Relaxed structures from a DFT study of an O vacancy near the interface of amorphous Al2O3 on amorphous SiO2

They can include metastable forms and reference structures, such as a clean host or a free molecule. Learned potentials proposed many of the starting structures, and made any amorphous part.

A periodic cell (Al52O148Si35), relaxed in r2SCAN:
235
Lattice="11 0 0 0 11 0 0 0 24.3453" pbc="T T T"
O 7.184 1.472 0.016
Al 2.643 2.864 0.026
Al 5.499 1.01 0.155
O 1.07 2.086 0.164
O 3.08 6.138 0.332
Si 7.072 7.536 0.294
O 3.911 8.969 0.285
O 4.304 2.266 0.42
Si 8.828 5.267 0.371
Al 5.941 4.933 0.604
Al 10.611 2.975 0.658
O 2.326 10.795 0.724
Al 0.6 0.502 0.906
O 9.797 1.432 0.949
O 7.61 4.412 1.099
O 6.041 6.633 1.219
Al 9.859 7.799 1.246
O 8.108 8.381 1.266
O 1.789 8.28 1.574
Al 3.745 10.214 1.633
O 2.69 3.561 1.68
O 9.45 6.087 1.658
O 5.152 0.266 1.763
Al 2.403 6.613 1.841
Al 4.245 2.945 2.139
O 5.412 4.213 2.102
Al 8.521 1.272 2.188
O 10.952 3.657 2.257
O 10.498 8.549 2.639
O 0.541 10.996 2.635
O 7.54 10.882 2.653
O 1.208 5.669 2.765
O 7.117 2.318 2.93
Al 10.375 5.222 2.9
Al 7.46 9.157 2.878
Al 1.201 9.349 2.931
Al 1.599 3.799 3.02
Al 7.095 4.17 2.953
Al 5.433 6.871 2.958
O 5.859 8.535 2.999
O 3.66 6.641 3.183
O 3.062 9.971 3.219
Al 5.998 0.898 3.268
O 9.603 1.594 3.517
O 4.453 2.065 3.647
O 8.773 4.246 3.723
O 1.65 2.158 3.843
O 6.404 5.67 3.927
Al 0.22 1.174 4
O 8.412 8.545 4.204
O 2.739 4.201 4.346
O 10.097 6.256 4.257
Al 10.19 8.012 4.391
O 0.932 8.7 4.565
Al 3.042 5.864 4.723
Al 3.883 10.4 4.725
O 5.603 10.949 4.723
Al 3.12 2.439 4.941
Al 8.961 2.565 4.863
Al 9.042 5.235 5.328
O 0.022 0.132 5.511
O 10.636 2.821 5.474
O 2.874 0.606 5.566
O 8.261 1.091 5.616
O 3.522 8.886 5.62
O 4.393 5.736 5.784
Al 6.192 5.981 5.795
Al 7.933 8.212 5.92
O 8.206 3.714 6.026
O 7.957 6.391 6.048
O 1.952 6.624 6.042
Al 1.845 8.383 5.993
O 6.088 7.76 6.16
O 9.881 8.076 6.194
Al 6.629 0.24 6.306
Al 9.382 10.913 6.26
O 7.966 9.885 6.517
Al 1.477 0.193 6.56
O 3.453 3.056 6.637
O 10.279 5.326 6.639
Al 4.743 8.624 6.842
Al 10.857 3.721 6.926
O 6.208 1.75 7.058
O 6.049 4.69 7.112
Al 7.023 3.221 7.218
Al 4.296 4.583 7.24
O 5.561 10.106 7.212
O 1.604 9.571 7.369
O 1.399 4.149 7.649
Al 9.838 6.838 7.556
Al 1.746 5.866 7.693
O 1.302 1.457 7.761
O 9.841 0.059 7.995
Al 2.523 2.839 8.264
O 10.004 2.985 8.337
O 3.412 5.822 8.295
O 0.462 6.885 8.41
O 8.859 8.16 8.501
O 3.987 8.759 8.481
Al 10.757 1.426 8.679
O 8.783 5.728 8.744
Al 5.688 9.648 8.941
O 7.354 3.387 9.011
O 4.173 3.596 8.982
Al 2.434 9.397 9.008
Al 8.878 9.852 8.981
Al 8.97 4.071 9.349
O 7.275 10.446 9.28
Al 7.829 7.081 9.411
O 6.255 7.94 9.599
O 5.016 0.084 9.751
Al 5.778 3.636 9.824
O 1.835 2.69 9.957
O 2.428 10.831 10.027
Al 3.644 5.32 10.119
O 1.72 5.411 10.241
Al 0.672 6.847 10.189
O 1.873 8.198 10.276
O 10.916 0.961 10.35
O 5.538 5.266 10.392
Al 6.646 0.638 10.509
O 9.554 9.842 10.6
Al 1.672 1.209 10.937
O 9.844 4.089 10.874
O 8.298 1.15 10.976
O 5.905 2.372 11.086
O 7.777 6.682 11.117
O 3.975 6.874 11.082
Si 9.637 0.302 11.237
Al 5.846 6.95 11.171
O 10.318 7.19 11.162
Al 4.047 10.763 11.162
Al 1.468 3.926 11.318
Si 2.887 7.955 11.612
O 3.288 4.092 11.696
O 3.626 9.291 11.951
O 5.817 10.876 11.957
O 3.159 0.978 12.103
Si 9.056 7.005 12.126
O 7.617 3.929 12.169
O 0.964 2.283 12.286
Si 9.2 4.215 12.37
Si 6.447 2.936 12.572
O 0.875 4.861 12.69
O 1.946 7.309 12.737
O 10.164 0.487 12.761
O 6.026 7.737 12.755
O 9.264 5.681 13.031
O 8.597 8.196 13.118
Si 10.762 1.897 13.345
O 5.333 3.863 13.294
Si 3.721 4.005 13.279
O 9.703 3.088 13.383
Si 6.122 0.212 13.511
O 6.862 1.672 13.5
Si 1.639 5.936 13.581
Si 3.29 1.093 13.744
Si 7.098 8.368 13.775
O 3.095 5.299 14.035
O 3.171 2.674 14.055
O 6.935 9.977 14.113
O 4.692 0.459 14.228
O 2.154 0.196 14.441
O 0.717 6.383 14.81
O 0.128 1.667 14.895
O 7.056 7.677 15.244
Si 1.086 0.579 15.599
O 0.291 10.291 16.107
Si 0.044 6.459 16.254
O 9.875 5.357 16.503
O 10.392 7.922 16.506
O 1.873 1.232 16.826
Si 6.909 7.775 16.846
O 1.213 6.214 17.332
O 5.448 7.226 17.272
Si 10.744 9.302 17.259
O 7.141 9.351 17.307
O 8.156 1.139 17.628
O 7.85 6.658 17.552
O 1.842 3.666 17.692
Si 8.903 5.468 17.805
O 3.245 8.271 17.919
O 9.5 9.956 18.03
Si 1.995 2.135 18.136
O 8.279 3.955 18.052
Si 8.006 10.525 18.076
Si 1.938 5.16 18.295
Si 4.268 7.075 18.333
O 3.483 5.643 18.352
O 0.788 9.038 18.445
Si 8.103 2.446 18.656
O 3.446 1.898 18.824
O 9.799 6.051 19.041
Si 2.272 8.957 19.004
O 0.901 1.626 19.247
O 2.787 10.432 19.337
O 6.67 2.23 19.413
O 7.379 10.666 19.575
O 1.141 5.095 19.717
O 9.205 2.268 19.864
O 4.758 7.288 19.877
Si 3.487 0.732 19.953
O 4.974 0.381 20.338
Si 6.496 0.847 20.264
Si 10.714 5.614 20.306
O 2.335 8.039 20.337
Si 0.983 1.369 20.859
O 9.713 4.575 21.039
Si 3.693 7.548 21.091
O 2.566 1.224 21.221
Si 9.703 3.004 21.232
O 0.212 0.067 21.425
O 0.08 6.617 21.49
O 0.234 2.597 21.578
O 6.887 1.079 21.791
O 3.435 6.248 21.977
O 4.303 8.749 21.985
O 10.105 8.868 22.085
O 8.779 2.623 22.502
Si 0.123 7.722 22.637
Si 10.367 10.353 22.605
O 8.959 0.037 22.936
Si 7.97 1.3 22.943
O 1.609 8.287 22.92
O 2.641 4.035 23.145
Si 3.535 5.359 23.323
O 5.086 10.844 23.337
Si 4.914 9.273 23.355
O 5.106 4.93 23.497
O 6.324 8.501 23.638
O 7.947 6.374 23.877
O 0.172 10.244 24.049
O 9.926 4.307 24.126
O 10.536 7.324 24.095
Al 1.99 9.161 24.342

A periodic cell (Al104O295Si70, charge +2), relaxed in HSE06:
469
Lattice="11 11 0 -11 11 0 0 0 24.3453" pbc="T T T"
Al -5.69 11.998 0.03
Al 2.437 2.903 0.12
Al 2.531 13.884 0.123
Si 7.105 7.41 0.237
Al 2.435 8.298 0.153
Al 5.372 11.984 0.159
O 2.872 17.325 0.168
O 2.928 6.312 0.327
Si -3.874 7.439 0.277
O -6.861 8.704 0.304
O 0.995 1.936 0.352
Si -2.124 5.167 0.427
O 4.232 8.676 0.394
O 1.082 12.925 0.394
O -6.968 13.153 0.437
Si -2.111 16.15 0.38
O -8.69 10.296 0.526
O 4.099 13.153 0.517
Al -5.006 15.822 0.55
Al 5.983 15.848 0.588
O 2.405 10.213 0.684
Al -10.206 11.197 0.727
Al -0.525 2.802 0.848
Al 0.943 11.174 0.78
Al -0.458 13.805 0.785
O -1.595 12.568 1.014
O -3.357 15.318 1.106
O -3.378 4.368 1.153
O 6.062 6.529 1.19
O -4.956 6.576 1.191
O 8.073 8.303 1.233
O 9.444 12.499 1.21
Al -1.172 18.748 1.203
Al -1.138 7.751 1.3
O -2.905 8.297 1.308
Al -7.231 10.042 1.493
O 1.793 18.975 1.62
O -1.48 6.034 1.67
Al 3.875 9.952 1.678
O -5.902 11.188 1.653
O -1.525 17.023 1.656
O 2.619 3.677 1.762
O 5.126 11.195 1.778
O 2.646 14.681 1.755
O 2.012 7.952 1.864
Al 2.378 17.329 1.886
O -5.556 15.041 2.033
Al 2.466 6.255 2.1
Al -6.856 13.912 2.101
O 5.413 15.133 2.078
Al 4.184 13.942 2.173
Al -2.536 12.179 2.345
O -0.115 3.532 2.394
O -0.099 14.531 2.378
O -10.419 10.794 2.477
O 0.675 10.864 2.556
Al 8.462 12.282 2.574
O -0.516 19.475 2.601
O -0.408 8.503 2.657
O -3.567 10.809 2.682
Al 7.407 9.105 2.807
O 7.467 10.843 2.818
Al 1.235 20.139 2.837
Al -5.593 6.767 2.923
Al 5.487 6.794 2.938
O 5.788 8.489 2.932
Al -3.598 9.063 2.867
Al -3.913 15.088 2.897
Al -0.662 16.152 2.938
O 1.149 16.544 2.863
Al -3.889 4.127 3.004
Al -0.69 5.133 2.989
O 1.174 5.485 2.951
Al 1.315 9.177 2.959
O -5.196 8.44 3.061
O -7.924 9.766 3.071
O 7.034 13.28 3.104
Al 1.53 14.731 3.136
Al 1.486 3.685 3.192
Al -5.108 11.817 3.17
O -3.861 13.235 3.163
O 3.648 17.452 3.171
O 3.099 9.878 3.257
Al 5.894 11.866 3.296
O 3.819 6.28 3.389
O -6.607 12.925 3.531
O 4.344 13.003 3.65
O -2.259 4.377 3.694
O -1.415 12.36 3.718
O -2.275 15.216 3.678
O 1.569 1.944 3.763
O -4.506 16.613 3.843
Al 0.245 0.815 3.866
O -4.677 5.605 3.93
Al 0.278 11.923 3.889
O 9.557 12.358 3.971
O 1.519 13.125 4.015
O 8.351 8.355 4.071
O -2.575 8.502 4.145
O -0.842 6.267 4.305
O -0.883 17.223 4.305
Al -0.824 18.979 4.329
O 2.8 3.932 4.446
Al -0.789 7.994 4.404
O 2.722 15.126 4.431
O 0.98 19.501 4.488
Al -7.13 10.114 4.578
O -5.492 10.873 4.647
O 0.988 8.629 4.656
Al -2.013 13.711 4.672
Al 3.84 10.325 4.771
O 5.515 10.894 4.758
Al -7.975 13.1 4.788
Al 3.045 16.794 4.794
Al 3.435 5.439 5.026
Al 3.096 13.38 4.997
Al -1.879 5.198 5.339
Al -1.562 2.387 5.409
O -0.081 3.299 5.391
O -10.815 10.869 5.418
O -8.139 11.315 5.373
O -0.647 14.545 5.402
Al -1.789 16.212 5.437
O 0.017 11.17 5.538
O -7.427 8.68 5.573
O 2.859 11.552 5.601
O 3.606 8.861 5.719
Al -4.483 16.713 5.676
Al -4.776 5.963 5.761
Al 7.845 8.251 5.772
O 4.406 16.781 5.848
O -3.037 6.366 5.949
Al -3.054 8.225 5.86
Al 1.977 8.248 6.027
O 7.98 10.05 6.044
O -3.314 15.125 6
O -6.057 15.793 5.967
Al 1.861 19.289 5.959
O -2.621 3.633 6.054
O 5.972 7.442 6.074
O -3.118 10.163 6.146
O -2.399 12.675 6.128
O -2.88 17.508 6.091
O 1.946 17.546 6.133
O 2.432 6.514 6.164
O -1.202 8.186 6.2
Al -4.648 11.139 6.207
O -1.14 19.373 6.167
O -4.844 7.768 6.257
Al 6.51 11.022 6.279
Al -1.619 11.068 6.289
Al 9.683 10.444 6.427
Al -9.446 11.1 6.529
O -7.657 13.455 6.528
Al 1.472 11.13 6.598
O -0.678 5.478 6.697
O 9.476 12.246 6.737
O -4.888 12.925 6.688
O 3.484 14.005 6.674
O 6.526 12.632 6.765
O -0.72 16.489 6.849
Al -6.28 8.517 6.887
Al -6.167 14.217 6.877
Al 0.061 3.958 6.984
Al 4.767 8.393 6.952
Al -0.102 14.893 7.005
O 6.08 15.569 6.979
Al -3.377 13.769 7.123
O -5.542 10.092 7.216
Al 7.123 14.168 7.159
O -9.296 9.486 7.319
O 5.785 9.785 7.253
Al 4.338 15.565 7.256
O 1.641 9.521 7.386
O 1.675 4.215 7.589
Al -1.089 6.948 7.583
Al -1.202 18.002 7.602
O 1.238 1.395 7.671
O 1.263 12.485 7.715
O 1.446 15.174 7.685
Al 2.053 5.895 7.919
Al 1.768 16.907 7.865
O -1.177 11.075 8.018
Al 2.496 2.734 8.173
O 10.115 10.491 8.163
Al -0.5 1.335 8.309
O -0.814 3.16 8.338
Al 2.561 13.84 8.275
O -1.07 14.012 8.261
O 3.479 16.813 8.333
O 0.597 6.97 8.376
O -2.152 8.268 8.481
O -7.001 8.727 8.518
O 4.021 8.825 8.543
O 0.44 18.003 8.466
O -2.252 19.152 8.536
O 3.615 6.054 8.575
O -6.518 14.304 8.597
O -2.196 5.831 8.727
Al -0.239 12.459 8.675
O -3.646 14.338 8.811
O -2.349 16.718 8.794
O 7.405 14.404 8.94
Al -8.574 9.385 8.998
Al 2.457 9.41 9.045
Al -5.337 9.648 8.964
Al 5.733 9.603 9.025
O 4.248 14.574 8.964
Al -2.127 9.915 9.056
Al 8.952 9.746 9.238
O -3.746 10.54 9.17
Al -1.965 4.147 9.281
Al -3.146 7.152 9.404
O 7.336 10.399 9.351
Al -2.067 15.1 9.373
Al -3.248 18.05 9.47
O -4.72 8.005 9.602
O 6.218 7.929 9.676
O -5.992 11.116 9.716
O 5.076 11.114 9.723
Al -5.213 14.664 9.729
Al 5.854 14.681 9.809
O 2.016 2.736 9.889
O 1.831 13.715 9.933
O -8.585 10.851 9.96
O 2.452 10.892 9.999
O -0.156 1.07 10.142
Al 3.695 16.35 10.144
O 1.709 16.458 10.149
O 1.719 5.469 10.186
Al 3.689 5.538 10.242
Al 0.699 6.92 10.184
Al 0.665 17.914 10.247
O 1.92 8.244 10.348
O -0.082 11.989 10.337
O 1.895 19.223 10.293
O -5.439 16.271 10.382
O 5.579 16.311 10.361
Al -4.374 11.683 10.487
Al 6.69 11.664 10.524
O -1.493 9.9 10.661
O -1.21 4.204 10.848
O 9.568 9.894 10.831
Al -9.402 12.261 10.778
O -1.122 15.108 10.841
O -2.697 12.216 10.871
Al 1.681 12.246 10.942
O 8.315 12.236 10.918
O -5.064 13.427 11.006
O -3.207 6.758 11.104
O -0.682 7.291 11.105
Al -6.998 10.819 11.118
Al 4.079 10.845 11.146
O 5.95 13.432 11.074
O 4.005 17.895 11.097
Al -5.119 6.993 11.178
Si -1.377 11.378 11.238
Si 9.683 11.445 11.19
O -3.239 17.74 11.189
O -0.717 18.246 11.174
Al 1.541 3.976 11.257
O 4.029 6.952 11.287
Al 5.873 7 11.283
Al 1.462 14.975 11.277
O 3.353 4.2 11.626
Si 2.923 18.99 11.613
Si 2.905 8.051 11.714
O 3.274 15.157 11.661
O -7.333 9.328 11.903
O -5.188 10.935 11.911
O 3.636 9.402 11.974
O 5.825 10.95 11.958
O 0.965 2.397 12.138
Si -1.923 7.097 12.104
O -7.91 11.997 12.053
O 3.157 12.035 12.089
O -3.341 14.953 12.06
O -3.395 4.025 12.216
Si -1.947 18.064 12.182
Si -1.809 4.319 12.346
O 0.953 13.337 12.26
Si -1.772 15.259 12.344
Si -4.531 13.992 12.501
O 0.957 4.944 12.62
Si 6.45 14.004 12.573
O 0.863 15.948 12.609
O -4.958 7.793 12.741
O 10.236 11.649 12.689
O 1.956 18.356 12.717
O 1.95 7.413 12.821
O 6.048 7.831 12.817
O -0.869 11.569 12.751
O -1.699 5.782 13.002
O -1.732 16.707 13.025
O -2.396 8.282 13.089
Si 3.759 4.075 13.226
O -5.629 14.929 13.225
O -2.387 19.223 13.203
Si -0.181 2.044 13.28
Si -0.234 12.955 13.343
O 5.305 14.915 13.261
Si 3.7 15.051 13.258
O -1.249 3.217 13.351
O -4.126 12.727 13.421
O -1.288 14.147 13.371
Si -4.884 11.275 13.467
Si 6.127 11.284 13.518
O 6.86 12.742 13.498
Si 1.665 5.984 13.588
Si 1.615 16.988 13.557
Si -7.729 12.143 13.685
Si 3.283 12.139 13.74
Si -3.893 8.436 13.758
Si 7.113 8.452 13.84
O -7.817 13.737 13.946
O 3.14 5.356 13.996
O 3.15 13.722 14.02
O 3.057 16.333 14.008
O -4.07 10.047 14.069
O 6.961 10.068 14.118
O -6.312 11.539 14.161
O 4.689 11.521 14.216
O 2.147 11.248 14.438
O -8.829 11.261 14.447
O 0.2 1.791 14.816
O 0.721 6.349 14.817
O 0.666 17.432 14.755
O 0.121 12.703 14.88
O -3.94 7.749 15.218
O 7.013 7.775 15.297
Si 1.076 11.621 15.603
Si -9.918 11.675 15.577
O 0.293 10.341 16.13
O 0.255 21.417 16.108
Si 0.008 6.507 16.238
Si -0.031 17.548 16.193
O -0.628 7.984 16.43
O -1.224 16.47 16.411
O -0.642 19.03 16.415
O -1.175 5.429 16.486
Si -4.127 7.84 16.818
O 1.845 12.309 16.812
O -9.157 12.351 16.801
Si 6.851 7.86 16.897
O -5.59 7.257 17.194
Si -0.303 9.335 17.247
Si -0.293 20.382 17.226
O 1.15 6.293 17.342
O 5.389 7.307 17.305
O -3.926 9.416 17.274
O 1.125 17.277 17.272
O 7.092 9.428 17.351
O -3.181 6.748 17.542
O -2.869 12.189 17.577
O 8.143 12.206 17.598
O -3.216 17.726 17.57
O 1.685 3.748 17.729
O 1.695 14.733 17.658
Si -2.172 16.517 17.735
Si -2.154 5.534 17.782
O -7.78 8.292 17.88
O -2.805 15.006 17.928
O -2.815 4.036 17.968
O 3.181 8.307 17.968
O -1.566 9.99 17.984
O 9.464 10.014 18.017
Si -3.051 10.587 18.038
Si 1.864 2.215 18.142
Si 7.977 10.611 18.085
Si 1.878 13.215 18.126
Si -6.773 7.075 18.245
Si 1.853 16.228 18.233
O 3.414 16.663 18.228
Si 1.858 5.238 18.311
O 3.419 5.675 18.323
Si 4.201 7.105 18.346
O 0.748 20.025 18.392
O 0.698 9.011 18.456
Si -2.993 13.516 18.57
Si 8.005 13.537 18.586
O 3.311 13.005 18.846
Si -8.763 8.982 18.95
O -7.708 13.005 18.874
O -1.269 6.07 19.041
Si 2.184 9 19.021
O -1.253 17.037 18.967
O 0.746 1.647 19.194
O -8.306 10.483 19.211
O 0.764 12.701 19.208
O -4.465 13.288 19.239
O 6.523 13.305 19.231
O 2.627 10.511 19.267
O -3.723 10.758 19.515
O 7.322 10.8 19.569
O 1.114 16.221 19.685
O -1.944 2.429 19.84
O 1.105 5.243 19.753
O -6.272 7.208 19.799
O -1.94 13.412 19.826
O 4.679 7.258 19.904
Si -7.663 11.766 19.915
Si 3.346 11.786 19.913
Si -4.651 11.941 20.14
Si 6.342 11.968 20.148
O -6.159 11.423 20.247
O 4.849 11.396 20.202
Si -0.341 5.727 20.327
Si -0.335 16.705 20.252
O 2.36 19.098 20.307
O 2.298 8.138 20.392
Si 0.786 1.342 20.8
Si 0.826 12.388 20.812
Si -7.321 7.472 21.009
O -1.281 4.675 21.105
Si 3.625 7.541 21.105
O -1.279 15.674 21.054
Si -1.406 3.102 21.222
O -8.633 12.149 21.182
O 2.412 12.235 21.187
Si -1.415 14.104 21.204
O -0.069 0.079 21.309
O 0.018 11.098 21.324
O -0.032 17.804 21.36
O -0.01 6.787 21.471
O 0.096 2.585 21.555
O 0.082 13.597 21.576
O -4.326 12.284 21.658
O 6.601 12.368 21.665
O 3.361 17.161 21.886
O 3.339 6.24 22.006
O -6.655 8.551 22.012
O 4.273 8.659 22.071
O -1.138 19.925 22.113
O -1.015 8.958 22.163
O -2.414 13.8 22.44
O -2.39 2.763 22.453
Si 10.046 10.462 22.53
Si -0.842 10.496 22.569
Si -0.041 18.829 22.584
Si 0.038 7.838 22.679
O 8.608 11.157 22.717
O -2.284 11.19 22.756
Si -3.248 12.47 22.823
Si 7.702 12.481 22.819
O 1.46 19.333 22.889
O 1.551 8.278 23.039
O 2.504 15.043 23.24
O 2.431 4.108 23.28
Si -5.965 9.133 23.308
O -5.962 10.707 23.305
Si 3.429 16.35 23.275
Si 3.401 5.374 23.357
Si 5.043 9.148 23.361
O 5.125 10.713 23.408
O 6.454 8.349 23.493
O -4.526 8.426 23.567
O -6.07 15.882 23.601
O 4.96 15.919 23.596
O -3.022 6.249 23.902
O -3.049 17.202 23.871
O -0.127 10.51 24.002
O -0.566 18.295 24.029
O -0.252 21.451 23.972
O -0.522 7.363 24.12
O -1.036 4.172 24.236
O -4.122 12.67 24.179
O 6.898 12.703 24.201
O -0.974 15.199 24.211
Al 2.339 19.409 24.332
